Relaxed point defects in SrIrO3 (Cmcm)

Each is one defect in a periodic cell, named by the atoms that it adds and removes. Nearby atoms may have rearranged, and its site needn't be the most stable one. Unless it was free, the lattice is the bulk crystal's, which may come from another functional.

One O vacancy (Ir20O59Sr20, net moment 0.6 μB), relaxed in r2SCAN:
99
Lattice="-8.0772 -5.089 0 8.0772 -5.089 0 0 0 14.9474" pbc="T T T"
Ir 0 -10.168 0.003
Ir -4.827 -5.087 0
Ir -1.505 -5.077 0.001
Ir 1.505 -5.077 0.001
Ir 4.827 -5.087 0
O -3.183 -3.892 0.346
O 3.183 -3.892 0.346
O -1.623 -8.958 0.351
O 1.623 -8.958 0.351
Sr 0 -7.677 1.893
Sr -3.223 -7.641 1.85
Sr 3.223 -7.641 1.85
O -4.842 -5.752 1.873
O 4.842 -5.752 1.873
O -1.571 -5.742 1.862
O 1.571 -5.742 1.862
Sr -1.647 -2.55 1.883
Sr 1.647 -2.55 1.883
O 0 -0.678 1.867
O 0 -3.869 3.35
O -1.616 -8.962 3.396
O 1.616 -8.962 3.396
O -3.235 -3.869 3.39
O 3.235 -3.869 3.39
Ir -4.845 -5.082 3.742
Ir -1.615 -5.085 3.726
Ir 1.615 -5.085 3.726
Ir 4.845 -5.082 3.742
Ir 0 0 3.739
O -3.227 -6.304 4.067
O 0 -6.305 4.073
O 3.227 -6.304 4.067
O -1.621 -1.215 4.075
O 1.621 -1.215 4.075
O 0 -9.499 5.607
Sr -1.615 -7.609 5.606
Sr 1.615 -7.609 5.606
O -4.846 -4.411 5.607
O -1.612 -4.414 5.599
O 1.612 -4.414 5.599
O 4.846 -4.411 5.607
Sr -3.232 -2.524 5.606
Sr 0 -2.526 5.599
Sr 3.232 -2.524 5.606
O -3.23 -6.303 7.139
O 0 -6.303 7.144
O 3.23 -6.303 7.139
O -1.615 -1.215 7.139
O 1.615 -1.215 7.139
Ir 0 -10.172 7.472
Ir -4.845 -5.084 7.474
Ir -1.614 -5.081 7.469
Ir 1.614 -5.081 7.469
Ir 4.845 -5.084 7.474
O -1.616 -8.958 7.818
O 1.616 -8.958 7.818
O -3.229 -3.868 7.816
O 0 -3.867 7.812
O 3.229 -3.868 7.816
Sr -3.231 -7.65 9.345
Sr 3.231 -7.65 9.345
Sr 0 -7.646 9.345
O -4.845 -5.75 9.343
O -1.622 -5.753 9.343
O 1.622 -5.753 9.343
O 4.845 -5.75 9.343
Sr -1.617 -2.561 9.338
Sr 1.617 -2.561 9.338
O 0 -0.662 9.342
O -1.619 -8.958 10.872
O 1.619 -8.958 10.872
O -3.228 -3.87 10.876
O 0 -3.874 10.851
O 3.228 -3.87 10.876
Ir 0 -10.168 11.211
Ir -4.843 -5.086 11.213
Ir -1.612 -5.085 11.217
Ir 1.612 -5.085 11.217
Ir 4.843 -5.086 11.213
O -3.225 -6.304 11.548
O 0 -6.314 11.549
O 3.225 -6.304 11.548
O -1.616 -1.215 11.541
O 1.616 -1.215 11.541
Sr 0 -2.492 13.043
O 0 -9.495 13.082
Sr -1.638 -7.619 13.08
Sr 1.638 -7.619 13.08
O -4.832 -4.42 13.083
O -1.547 -4.418 13.082
O 1.547 -4.418 13.082
O 4.832 -4.42 13.083
Sr -3.208 -2.546 13.096
Sr 3.208 -2.546 13.096
O -3.293 -6.337 14.612
O 0 -6.302 14.612
O 3.293 -6.337 14.612
O -1.605 -1.224 14.619
O 1.605 -1.224 14.619
